Relaxed structures: Fd-3m MgSc2S4(100) on P4/nmm BiOCl(001)

1 cell of MgSc2S4(100) on 4 of BiOCl(001), with [01-1] along [100]; the film is strained by +3.5% and +3.5% in the plane and −4.4% along its normal. The learned potential PET-MAD placed the film on the substrate, for up to three pairs of terminations. DFT then relaxed up to 6 Å on each side of the interface, with the rest of the substrate held and the rest of the film rigid, and the same atoms of each slab alone.

The interface (24 Bi, 24 Cl, 7 Mg, 24 O, 28 S and 14 Sc atoms), relaxed in r2SCAN+rVV10:
121
Lattice="7.7858 0 0 0 7.7858 0 0 0 53.76" pbc="T T F"
Cl 1.946 0.005 7.41
Cl 5.839 0.005 7.41
Cl 1.946 3.897 7.41
Cl 5.839 3.897 7.41
Bi 3.888 1.946 8.786
Bi 7.781 1.946 8.786
Bi 3.888 5.839 8.786
Bi 7.781 5.839 8.786
O 3.892 0.004 10.04
O 7.785 0.004 10.04
O 1.945 1.949 10.038
O 5.838 1.949 10.038
O 3.892 3.897 10.04
O 7.785 3.897 10.04
O 1.945 5.842 10.038
O 5.838 5.842 10.038
Bi 1.944 0.005 11.288
Bi 5.837 0.005 11.288
Bi 1.944 3.898 11.288
Bi 5.837 3.898 11.288
Cl 0 1.946 12.628
Cl 3.893 1.946 12.628
Cl 0 5.839 12.628
Cl 3.893 5.839 12.628
Cl 1.946 0 14.803
Cl 5.839 0 14.803
Cl 1.946 3.893 14.803
Cl 5.839 3.893 14.803
Bi 0 1.946 16.133
Bi 3.893 1.946 16.133
Bi 0 5.839 16.133
Bi 3.893 5.839 16.133
O 0 0 17.391
O 3.893 0 17.391
O 1.946 1.946 17.391
O 5.839 1.946 17.391
O 0 3.893 17.391
O 3.893 3.893 17.391
O 1.946 5.839 17.391
O 5.839 5.839 17.391
Bi 1.946 0 18.649
Bi 5.839 0 18.649
Bi 1.946 3.893 18.649
Bi 5.839 3.893 18.649
Cl 0 1.946 19.98
Cl 3.893 1.946 19.98
Cl 0 5.839 19.98
Cl 3.893 5.839 19.98
Cl 1.946 0 22.155
Cl 5.839 0 22.155
Cl 1.946 3.893 22.155
Cl 5.839 3.893 22.155
Bi 0.012 1.959 23.525
Bi 3.895 1.952 23.516
Bi 0.019 5.827 23.472
Bi 3.887 5.837 23.452
O 3.91 3.902 24.747
O 1.955 5.849 24.741
O 5.845 5.839 24.699
O 0.004 7.783 24.743
O 3.891 7.778 24.724
O 1.946 1.932 24.789
O 5.845 1.949 24.755
O 7.783 3.899 24.763
Bi 5.832 3.937 25.96
Bi 5.843 7.724 25.967
Bi 1.965 7.754 25.968
Bi 1.975 3.958 26.088
Cl 4.029 5.819 27.236
Cl 7.66 5.927 27.295
Cl 3.822 1.995 27.405
Cl 7.784 1.808 27.535
S 1.87 4.256 29.201
Sc 1.829 1.847 29.348
S 2.694 7.498 29.773
Mg 4.697 0.183 31.013
S 5.599 2.431 30.965
S 5.696 5.754 31.041
Sc 3.562 4.219 31.273
Sc 7.761 4.178 31.294
S 1.675 2.347 31.723
Mg 1.689 0.053 32.325
S 1.719 5.516 32.307
S 3.93 0.147 33.492
S 7.338 0.155 33.594
Sc 5.655 2.123 33.603
Sc 5.682 5.943 33.668
S 3.991 3.998 33.782
S 7.287 3.98 33.811
Mg 1.748 4.1 34.86
Sc 3.691 0.207 36.131
Sc 7.584 0.206 36.129
S 1.734 1.964 36.112
S 5.627 1.965 36.147
S 1.758 6.236 36.114
S 5.65 6.236 36.144
Mg 5.643 4.103 37.401
S 3.506 0.22 38.688
S 7.777 0.198 38.685
Sc 1.751 2.156 38.668
S 3.506 4.114 38.654
S 7.778 4.089 38.656
Sc 1.748 6.049 38.673
Mg 5.641 0.207 39.942
S 5.686 5.821 41.099
S 5.673 2.309 41.232
S 1.752 2.377 41.2
Sc 3.758 4.038 41.207
Sc 7.57 4.029 41.218
S 1.735 5.777 41.258
Mg 1.515 0.213 42.227
S 3.798 0.147 43.301
Sc 5.681 6.099 43.549
S 3.955 4.157 43.714
S 7.463 0.158 43.835
S 7.374 4.159 43.823
Sc 5.632 2.042 43.928
Mg 1.79 5.169 44.378
Sc 2.927 0.505 45.57
S 4.909 1.62 46.202
S 2.34 6.214 46.399

The strained slab of Fd-3m MgSc2S4(100) alone (7 Mg, 28 S and 14 Sc atoms), relaxed in r2SCAN+rVV10:
49
Lattice="7.7858 0 0 0 7.7858 0 0 0 32" pbc="T T F"
S 3.557 0.863 6.987
S 0.313 3.395 7.191
Sc 1.467 1.419 7.786
Mg 4.61 0.256 8.99
Sc 7.704 4.093 9.453
S 5.609 5.849 9.583
S 1.827 5.917 9.58
S 5.6 2.417 9.693
Sc 3.66 4.154 9.848
S 1.819 2.273 10.065
Mg 1.765 7.782 11.159
S 3.982 0.205 12.152
S 7.388 0.219 12.201
Sc 5.727 2.229 12.198
S 7.454 4.138 12.166
Sc 5.733 6.039 12.181
S 3.939 4.153 12.302
Mg 1.766 4.106 13.46
Sc 3.709 0.214 14.732
Sc 7.602 0.212 14.73
S 1.752 1.97 14.713
S 5.644 1.971 14.748
S 1.776 6.242 14.715
S 5.668 6.242 14.744
Mg 5.661 4.11 16.002
S 0.009 0.204 17.285
S 3.524 0.227 17.288
Sc 1.769 2.162 17.268
S 0.01 4.096 17.256
S 3.524 4.121 17.255
Sc 1.766 6.055 17.273
Mg 5.659 0.213 18.542
S 5.704 5.827 19.699
S 5.691 2.315 19.833
S 1.77 2.384 19.801
Sc 3.776 4.044 19.807
Sc 7.588 4.035 19.819
S 1.753 5.784 19.859
Mg 1.533 0.22 20.827
S 3.816 0.154 21.901
Sc 5.699 6.106 22.15
S 3.973 4.163 22.314
S 7.481 0.164 22.436
S 7.392 4.166 22.423
Sc 5.65 2.048 22.528
Mg 1.808 5.175 22.978
Sc 2.945 0.511 24.17
S 4.927 1.626 24.803
S 2.357 6.221 24.999
